Relaxed surfaces of Sc4InN3 (P63/mmc)

Miller indices refer to the conventional cell with roughly a = 3.2 Å, c = 25.2 Å. A slab's termination, or an adsorbate's site, needn't be the most stable one. Unless it was free, the lattice is the bulk crystal's, which may come from another functional.

A (0001) slab (2 In, 6 N and 8 Sc atoms), relaxed in r2SCAN with the first 9 atoms held:
16
Lattice="3.2243 0 0 -1.6122 2.7924 0 0 0 37.5685" pbc="T T F"
Sc 1.612 0.931 12.5
N 0 0 13.752
Sc 0 1.862 15.004
N 1.612 0.931 16.398
Sc 0 0 17.514
In 0 1.862 20.054
Sc 0 0 22.595
N 1.612 0.931 23.711
Sc 0 1.862 25.105
In 1.612 0.931 7.421
Sc 0 0 9.989
N 0 1.862 11.112
N 0 0 26.338
Sc 1.612 0.931 27.608
N 0 1.862 28.989
Sc 0 0 30.122

A (10-10) slab (8 In, 24 N and 32 Sc atoms), relaxed in r2SCAN with the first 40 atoms held:
64
Lattice="3.2243 0 0 0 25.2088 0 0 0 30.7234" pbc="T T F"
Sc 1.612 1.252 12.104
Sc 1.612 11.353 12.104
N 1.612 15.25 12.104
N 1.612 22.563 12.104
N 0 2.646 13.035
N 0 9.959 13.035
Sc 0 13.856 13.035
In 0 18.907 13.035
Sc 0 23.957 13.035
N 1.612 0 13.966
Sc 1.612 3.762 13.966
Sc 1.612 8.843 13.966
N 1.612 12.604 13.966
Sc 1.612 16.366 13.966
Sc 1.612 21.447 13.966
Sc 0 1.252 14.896
In 0 6.302 14.896
Sc 0 11.353 14.896
N 0 15.25 14.896
N 0 22.563 14.896
N 1.612 2.646 15.827
N 1.612 9.959 15.827
Sc 1.612 13.856 15.827
In 1.612 18.907 15.827
Sc 1.612 23.957 15.827
N 0 0 16.758
Sc 0 3.762 16.758
Sc 0 8.843 16.758
N 0 12.604 16.758
Sc 0 16.366 16.758
Sc 0 21.447 16.758
Sc 1.612 1.252 17.689
In 1.612 6.302 17.689
Sc 1.612 11.353 17.689
N 1.612 15.25 17.689
N 1.612 22.563 17.689
N 0 2.646 18.619
N 0 9.959 18.619
Sc 0 13.856 18.619
Sc 0 23.957 18.619
In 0 18.907 7.403
Sc 1.612 16.348 8.433
Sc 1.612 21.465 8.433
N 0 15.275 9.339
N 0 22.539 9.339
In 1.612 18.907 10.148
Sc 1.612 13.904 10.372
Sc 1.612 23.909 10.372
N 0 12.632 11.193
Sc 0 16.423 11.174
Sc 0 21.39 11.174
N 0 25.181 11.193
N 1.612 0.027 19.53
Sc 1.612 3.819 19.549
Sc 1.612 8.785 19.549
N 1.612 12.577 19.53
Sc 0 1.3 20.352
Sc 0 11.305 20.352
In 0 6.302 20.576
N 1.612 2.67 21.385
N 1.612 9.934 21.385
Sc 0 3.744 22.29
Sc 0 8.861 22.29
In 1.612 6.302 23.32

A (10-11) slab (8 In, 24 N and 32 Sc atoms), relaxed in r2SCAN with the first 42 atoms held:
64
Lattice="3.2243 0 0 1.6122 25.363 0 0 0 30.8101" pbc="T T F"
Sc 1.612 0.527 11.703
In 1.612 18.279 11.796
N 3.224 11.913 12.027
Sc 3.224 15.652 12.441
Sc 1.612 23.299 12.352
N 3.224 1.81 12.781
Sc 1.612 10.566 12.815
Sc 3.224 20.702 13.001
N 1.612 14.44 13.244
N 3.224 24.441 13.415
N 3.224 9.078 13.586
Sc 1.612 2.817 13.829
Sc 3.224 12.952 14.015
N 1.612 21.709 14.049
Sc 1.612 7.867 14.388
Sc 3.224 0.219 14.478
In 3.224 17.972 14.571
N 1.612 11.606 14.803
In 3.224 5.239 15.034
Sc 3.224 22.992 15.127
Sc 1.612 15.344 15.217
N 1.612 1.502 15.556
Sc 3.224 10.259 15.59
Sc 1.612 20.394 15.776
N 3.224 14.133 16.019
N 1.612 24.133 16.19
N 1.612 8.771 16.362
Sc 3.224 2.509 16.605
Sc 1.612 12.645 16.791
N 3.224 21.401 16.824
Sc 3.224 7.559 17.164
In 1.612 17.664 17.347
Sc 3.224 25.275 17.253
N 3.224 11.298 17.578
In 1.612 4.932 17.809
Sc 1.612 22.684 17.903
Sc 3.224 15.037 17.992
N 3.224 1.195 18.332
Sc 1.612 9.951 18.365
N 1.612 13.825 18.794
N 3.224 23.826 18.966
N 3.224 8.464 19.137
Sc 3.224 21.41 7.6
N 1.612 22.337 8.499
In 3.224 18.51 8.836
Sc 1.612 15.939 9.722
Sc 3.224 23.576 9.719
Sc 1.612 20.941 10.237
N 3.224 14.759 10.482
N 1.612 24.736 10.657
N 3.224 22.04 11.258
Sc 1.612 13.264 11.358
Sc 1.612 2.255 19.388
Sc 3.224 12.357 19.488
Sc 1.612 7.202 19.934
Sc 1.612 25.016 19.911
N 1.612 10.964 20.303
In 3.224 4.617 20.679
Sc 3.224 9.637 20.996
N 1.612 0.913 21.083
N 1.612 8.145 21.878
Sc 3.224 1.883 22.103
Sc 3.224 6.981 22.663
In 1.612 4.319 23.407

A (10-12) slab (8 In, 24 N and 32 Sc atoms), relaxed in r2SCAN with the first 38 atoms held:
64
Lattice="3.2243 0 0 0 25.82 0 0 0 30.1587" pbc="T T F"
Sc 0 14.771 11.804
N 0 8.112 12.235
Sc 0 25.029 12.169
N 1.612 13.48 12.471
Sc 1.612 22.383 12.537
Sc 1.612 6.821 12.903
Sc 0 19.731 12.903
Sc 0 11.918 13.078
In 0 4.14 13.262
N 1.612 0.369 13.38
N 1.612 10.494 13.716
N 0 23.404 13.716
N 1.612 20.62 14.053
In 0 16.848 14.171
Sc 0 9.071 14.354
Sc 0 1.257 14.53
Sc 1.612 14.167 14.53
Sc 1.612 24.425 14.896
N 1.612 7.508 14.961
N 0 12.876 15.197
Sc 0 21.779 15.263
Sc 0 6.217 15.629
Sc 1.612 19.127 15.629
Sc 1.612 11.314 15.804
In 1.612 3.536 15.988
N 0 25.585 16.106
N 0 9.89 16.442
N 1.612 22.8 16.442
N 0 20.016 16.779
In 1.612 16.245 16.897
Sc 1.612 8.467 17.08
Sc 1.612 0.653 17.256
Sc 0 13.563 17.256
Sc 0 23.821 17.622
N 0 6.904 17.688
N 1.612 12.272 17.923
Sc 1.612 21.175 17.989
Sc 1.612 5.613 18.355
Sc 0 21.018 7.602
In 0 17.991 8.49
N 1.612 21.841 8.597
Sc 1.612 15.322 9.115
N 0 14.081 9.759
Sc 0 22.94 9.946
Sc 1.612 20.271 10.171
Sc 1.612 12.49 10.483
N 0 11.112 11.034
N 1.612 23.982 11.007
In 1.612 17.457 11.35
N 0 21.247 11.312
Sc 1.612 9.643 11.707
Sc 0 10.742 18.452
In 0 2.927 18.809
N 1.612 24.957 18.846
N 1.612 9.272 19.125
N 0 22.222 19.151
Sc 0 7.895 19.676
Sc 0 0.114 19.988
Sc 1.612 23.264 20.212
N 1.612 6.303 20.399
Sc 0 5.062 21.044
N 0 24.364 21.562
In 1.612 2.394 21.669
Sc 1.612 25.186 22.557
